Relaxed structures: P63/mmc Re(10-11) on P63mc AlN(10-10)

7 cells of Re(10-11) on 6 of AlN(10-10), with [10-1-2] along [0001]; the film is strained by −1.5% and −3.4% in the plane and +1.8% along its normal. The learned potential PET-MAD placed the film on the substrate, for up to three pairs of terminations. DFT then relaxed up to 6 Å on each side of the interface, with the rest of the substrate held and the rest of the film rigid, and the same atoms of each slab alone.

The interface (Al84N84Re84), relaxed in r2SCAN+rVV10:
252
Lattice="0 9.9436 0 -9.3047 -4.9718 0 0 0 43.2" pbc="T T F"
N -6.205 -1.884 6.656
N -6.205 3.088 6.656
N -3.103 3.088 6.656
N -0.002 3.088 6.656
N -3.103 8.06 6.656
N -0.002 8.06 6.656
Al -6.206 -0.134 6.852
Al -3.104 -0.134 6.852
Al -6.206 4.838 6.852
Al -3.104 4.838 6.852
Al -0.003 4.838 6.852
Al -0.003 9.81 6.852
Al -7.755 -2.468 7.422
Al -4.653 -2.468 7.422
Al -7.755 2.504 7.422
Al -4.653 2.504 7.422
Al -1.552 2.504 7.422
Al -1.552 7.476 7.422
N -7.756 0.605 7.485
N -4.655 0.605 7.485
N -1.553 0.605 7.485
N -7.756 5.576 7.485
N -4.655 5.576 7.485
N -1.553 5.576 7.485
N -7.755 -1.907 9.295
N -4.654 -1.907 9.295
Al -7.755 -0.022 9.331
Al -4.654 -0.023 9.331
Al -1.552 -0.022 9.331
N -7.755 3.065 9.295
N -4.654 3.065 9.295
N -1.552 3.065 9.295
Al -7.755 4.949 9.331
Al -4.654 4.949 9.331
Al -1.552 4.949 9.331
N -1.552 8.037 9.295
Al -6.204 -2.482 10.178
N -6.205 0.586 10.181
N -3.103 0.586 10.181
N -0.002 0.586 10.181
Al -6.204 2.49 10.178
Al -3.103 2.49 10.178
Al -0.001 2.49 10.178
N -6.205 5.558 10.181
N -3.103 5.558 10.181
N -0.002 5.558 10.181
Al -3.103 7.461 10.178
Al -0.001 7.461 10.178
N -6.203 -1.906 11.976
Al -6.203 -0.008 11.976
Al -3.102 -0.008 11.976
N -6.203 3.066 11.976
N -3.102 3.066 11.976
N 0 3.066 11.976
Al -6.203 4.963 11.976
Al -3.102 4.963 11.976
Al 0 4.963 11.976
N -3.102 8.038 11.976
N 0 8.038 11.976
Al 0 9.935 11.976
Al -7.754 -2.494 12.871
N -7.754 0.58 12.871
N -4.652 0.58 12.871
N -1.551 0.58 12.871
Al -7.754 2.478 12.871
Al -4.652 2.478 12.871
Al -1.551 2.478 12.871
N -7.754 5.552 12.871
N -4.652 5.552 12.871
N -1.551 5.552 12.871
Al -4.652 7.449 12.871
Al -1.551 7.449 12.871
N -7.754 -1.906 14.662
N -4.652 -1.906 14.662
Al -7.754 -0.008 14.662
Al -4.652 -0.008 14.662
Al -1.551 -0.008 14.662
N -7.754 3.066 14.662
N -4.652 3.066 14.662
N -1.551 3.066 14.662
Al -7.754 4.963 14.662
Al -4.652 4.963 14.662
Al -1.551 4.963 14.662
N -1.551 8.038 14.662
Al -6.203 -2.494 15.557
N -6.203 0.58 15.557
N -3.102 0.58 15.557
N 0 0.58 15.557
Al -6.203 2.477 15.557
Al -3.102 2.478 15.557
Al 0 2.478 15.557
N -6.203 5.552 15.557
N -3.102 5.552 15.557
N 0 5.552 15.557
Al -3.102 7.449 15.557
Al 0 7.449 15.557
N -6.203 -1.906 17.348
Al -6.203 -0.008 17.348
Al -3.102 -0.008 17.348
N -6.203 3.066 17.348
N -3.102 3.066 17.348
N 0 3.066 17.348
Al -6.203 4.963 17.348
Al -3.102 4.963 17.348
Al 0 4.963 17.348
N -3.102 8.038 17.348
N 0 8.038 17.348
Al 0 9.935 17.348
Al -7.754 -2.494 18.243
N -7.754 0.58 18.243
N -4.652 0.58 18.243
N -1.551 0.58 18.243
Al -7.754 2.478 18.243
Al -4.652 2.478 18.243
Al -1.551 2.478 18.243
N -7.754 5.552 18.243
N -4.652 5.552 18.243
N -1.551 5.552 18.243
Al -4.652 7.449 18.243
Al -1.551 7.449 18.243
N -7.752 -1.899 20.024
N -4.642 -1.909 20.037
Al -7.753 -0.006 20.034
Al -4.651 -0.01 20.039
Al -1.561 -0.008 20.04
N -7.753 3.062 20.03
N -4.65 3.067 20.036
N -1.556 3.063 20.037
Al -7.753 4.957 20.02
Al -4.638 4.965 20.041
Al -1.549 4.96 20.038
N -1.55 8.038 20.035
N -9.301 -4.395 20.904
Al -9.301 -2.503 20.912
Al -6.203 -2.501 20.912
N -9.302 0.59 20.943
N -6.205 0.591 20.943
Al -9.302 2.486 20.931
Al -6.204 2.486 20.93
Al -3.109 2.478 20.945
N -6.203 5.55 20.903
Al -3.088 7.449 20.946
N -3.118 0.579 20.959
N -3.079 5.55 20.962
N -9.295 -1.877 22.679
N -6.207 -1.871 22.677
Al -9.3 -0.017 22.71
Al -6.207 -0.011 22.713
N -9.293 3.079 22.71
N -6.212 3.08 22.711
N -3.121 3.081 22.735
Al -9.284 4.96 22.693
Al -6.219 4.961 22.689
N -3.07 8.052 22.735
Al -3.108 -0.01 22.765
Al -3.08 4.963 22.77
N -1.518 0.632 23.502
N -7.749 5.609 23.52
N -4.677 5.616 23.492
Al -7.748 -2.446 23.631
Al -4.652 -2.418 23.617
Al -1.544 2.536 23.622
N -7.757 0.635 23.677
N -4.697 0.597 23.718
Al -4.691 2.524 23.711
Al -7.755 2.566 23.716
N -1.496 5.567 23.736
Al -1.503 7.494 23.723
Re -9.059 0.43 25.476
Re -6.517 0.445 25.499
Re -1.351 0.501 25.509
Re -4.851 5.509 25.483
Re -7.756 5.396 25.563
Re -3.921 0.377 25.745
Re -2.329 5.317 25.773
Re -9.165 3.22 26.029
Re -6.359 3.223 26.029
Re -2.521 8.042 26.149
Re -5.194 -1.998 26.155
Re -7.788 -1.831 26.188
Re -3.74 3.047 26.157
Re -1.065 2.954 26.164
Re -7.774 1.56 27.647
Re -9.09 -3.502 27.837
Re -5.145 1.497 27.804
Re -6.45 6.445 27.825
Re -1.099 6.477 27.789
Re -2.461 1.489 27.895
Re -3.78 6.463 27.897
Re -6.457 -0.756 28.222
Re -3.81 -0.796 28.222
Re -9.103 -0.749 28.224
Re -7.773 4.146 28.173
Re -5.098 4.17 28.173
Re -2.439 4.174 28.238
Re -1.147 9.139 28.166
Re -7.772 -2.331 29.982
Re -5.122 -2.328 29.994
Re -9.091 2.649 29.965
Re -3.802 2.639 29.993
Re -1.113 2.64 30.003
Re -6.456 2.655 29.971
Re -2.442 7.612 29.994
Re -9.102 -4.662 30.311
Re -7.774 0.332 30.31
Re -5.119 0.317 30.333
Re -2.457 0.308 30.338
Re -6.447 5.287 30.316
Re -3.787 5.284 30.339
Re -1.125 5.29 30.333
Re -9.107 -1.218 32.129
Re -6.449 -1.218 32.129
Re -3.79 -1.218 32.129
Re -7.778 3.754 32.129
Re -5.12 3.754 32.129
Re -2.461 3.754 32.129
Re -1.132 8.726 32.129
Re -7.777 -3.534 32.477
Re -9.106 1.438 32.477
Re -6.448 1.438 32.477
Re -3.789 1.438 32.477
Re -1.131 1.438 32.477
Re -5.118 6.41 32.477
Re -2.46 6.41 32.477
Re -7.777 -0.131 34.324
Re -5.119 -0.131 34.324
Re -2.46 -0.131 34.324
Re -9.106 4.841 34.324
Re -6.448 4.841 34.324
Re -3.789 4.841 34.324
Re -1.131 4.841 34.324
Re -9.106 -2.422 34.595
Re -6.447 -2.422 34.595
Re -7.777 2.55 34.595
Re -5.118 2.55 34.595
Re -2.46 2.55 34.595
Re -3.789 7.522 34.595
Re -1.13 7.522 34.595
Re -7.77 -3.969 36.394
Re -9.1 1.002 36.394
Re -6.441 1.002 36.394
Re -3.783 1.002 36.394
Re -1.124 1.002 36.394
Re -5.112 5.974 36.394
Re -2.453 5.974 36.394
Re -7.777 -1.349 36.667
Re -5.119 -1.349 36.667
Re -9.106 3.623 36.667
Re -6.448 3.623 36.667
Re -3.789 3.623 36.667
Re -1.131 3.623 36.667
Re -2.46 8.595 36.667

The strained slab of P63/mmc Re(10-11) alone (Re84), relaxed in r2SCAN+rVV10:
84
Lattice="0 9.9436 0 -9.3047 -4.9718 0 0 0 24" pbc="T T F"
Re -9.128 0.07 6.55
Re -3.766 0.513 6.522
Re -6.429 0.571 6.521
Re -2.421 5.32 6.518
Re -7.86 5.427 6.519
Re -5.16 5.504 6.542
Re -1.114 0.043 6.566
Re -7.642 -1.992 6.774
Re -5.076 -1.802 6.818
Re -9.009 2.81 6.799
Re -1.151 2.764 6.801
Re -6.454 3.138 6.801
Re -3.753 3.068 6.804
Re -2.537 7.836 6.794
Re -1.112 6.405 8.646
Re -9.085 -3.54 8.658
Re -7.757 1.424 8.664
Re -2.443 1.435 8.672
Re -5.096 1.451 8.655
Re -6.423 6.41 8.672
Re -3.776 6.409 8.675
Re -9.09 -0.866 8.879
Re -6.426 -0.842 8.912
Re -3.771 -0.831 8.911
Re -7.771 4.124 8.894
Re -5.107 4.128 8.897
Re -2.436 4.13 8.882
Re -1.11 9.08 8.898
Re -7.761 -2.394 10.774
Re -5.105 -2.379 10.779
Re -9.09 2.576 10.766
Re -6.431 2.586 10.773
Re -3.774 2.583 10.771
Re -1.117 2.573 10.771
Re -2.444 7.537 10.772
Re -9.089 -4.718 11.085
Re -2.44 0.249 11.083
Re -7.756 0.263 11.078
Re -5.095 0.278 11.068
Re -6.427 5.243 11.069
Re -3.77 5.233 11.067
Re -1.106 5.218 11.076
Re -9.094 -1.263 12.897
Re -6.435 -1.263 12.897
Re -3.777 -1.263 12.897
Re -7.765 3.708 12.897
Re -5.106 3.708 12.897
Re -2.448 3.708 12.897
Re -1.118 8.68 12.897
Re -7.763 -3.579 13.245
Re -9.092 1.393 13.245
Re -6.434 1.393 13.245
Re -3.776 1.393 13.245
Re -1.117 1.393 13.245
Re -5.105 6.364 13.245
Re -2.446 6.364 13.245
Re -7.763 -0.176 15.092
Re -5.105 -0.176 15.092
Re -2.446 -0.176 15.092
Re -9.093 4.795 15.092
Re -6.434 4.795 15.092
Re -3.776 4.795 15.092
Re -1.117 4.795 15.092
Re -9.092 -2.468 15.363
Re -6.434 -2.468 15.363
Re -7.763 2.504 15.363
Re -5.104 2.504 15.363
Re -2.446 2.504 15.363
Re -3.775 7.476 15.363
Re -1.117 7.476 15.363
Re -7.757 -4.015 17.162
Re -9.086 0.957 17.162
Re -6.427 0.957 17.162
Re -3.769 0.957 17.162
Re -1.11 0.957 17.162
Re -5.098 5.929 17.162
Re -2.44 5.929 17.162
Re -7.763 -1.395 17.435
Re -5.105 -1.395 17.435
Re -9.093 3.577 17.435
Re -6.434 3.577 17.435
Re -3.776 3.577 17.435
Re -1.117 3.577 17.435
Re -2.446 8.549 17.435
